Relaxed crystal structures

KPd6B2 (P-31m), relaxed in r2SCAN:
{"group": "P-31m", "cell": {"a": 4.868, "c": 8.626}, "sites": [["K", "1b", 0, 0, 0.5], ["Pd", "6k", 0.3349, 0, 0.1543], ["B", "2c", "1/3", "2/3", 0]]}

KPd3B (P6/mmm), relaxed in r2SCAN:
{"group": "P6/mmm", "cell": {"a": 5.718, "c": 5.598}, "sites": [["K", "1a", 0, 0, 0], ["K", "1b", 0, 0, 0.5], ["Pd", "6i", 0.5, 0, 0.2508], ["B", "2c", "1/3", "2/3", 0]]}

CsPd3B (P6/mmm), relaxed in r2SCAN:
{"group": "P6/mmm", "cell": {"a": 5.714, "c": 7.694}, "sites": [["Cs", "1a", 0, 0, 0], ["Cs", "1b", 0, 0, 0.5], ["Pd", "6i", 0.5, 0, 0.1868], ["B", "2c", "1/3", "2/3", 0]]}

K3Pd7B2 (R-3m), relaxed in r2SCAN:
{"group": "R-3m", "cell": {"a": 5.673, "c": 22.782}, "sites": [["K", "3a", 0, 0, 0], ["K", "6c", 0, 0, 0.1433], ["Pd", "3b", 0, 0, 0.5], ["Pd", "18h", 0.4963, 0.5037, 0.0621], ["B", "6c", 0, 0, 0.3314]]}

K3Pd6B2 (R-3m), relaxed in r2SCAN:
{"group": "R-3m", "cell": {"a": 5.627, "c": 24.371}, "sites": [["K", "3a", 0, 0, 0], ["K", "6c", 0, 0, 0.1395], ["Pd", "18h", 0.5006, 0.4994, 0.0585], ["B", "6c", 0, 0, 0.333]]}

La2Pd6B (P4/mmm), relaxed in r2SCAN:
{"group": "P4/mmm", "cell": {"a": 4.385, "c": 8.228}, "sites": [["La", "2h", 0.5, 0.5, 0.2563], ["Pd", "2f", 0, 0.5, 0], ["Pd", "2e", 0, 0.5, 0.5], ["Pd", "2g", 0, 0, 0.261], ["B", "1a", 0, 0, 0]]}

Y3Pd9B2 (P4/mmm), relaxed in r2SCAN:
{"group": "P4/mmm", "cell": {"a": 4.294, "c": 12.234}, "sites": [["Y", "1c", 0.5, 0.5, 0], ["Y", "2h", 0.5, 0.5, 0.3399], ["Pd", "1a", 0, 0, 0], ["Pd", "4i", 0, 0.5, 0.1684], ["Pd", "2g", 0, 0, 0.3469], ["Pd", "2e", 0, 0.5, 0.5], ["B", "2g", 0, 0, 0.1784]]}

CsPd6B2 (P-31m), relaxed in r2SCAN:
{"group": "P-31m", "cell": {"a": 4.901, "c": 8.941}, "sites": [["Cs", "1b", 0, 0, 0.5], ["Pd", "6k", 0.3346, 0, 0.147], ["B", "2c", "1/3", "2/3", 0]]}
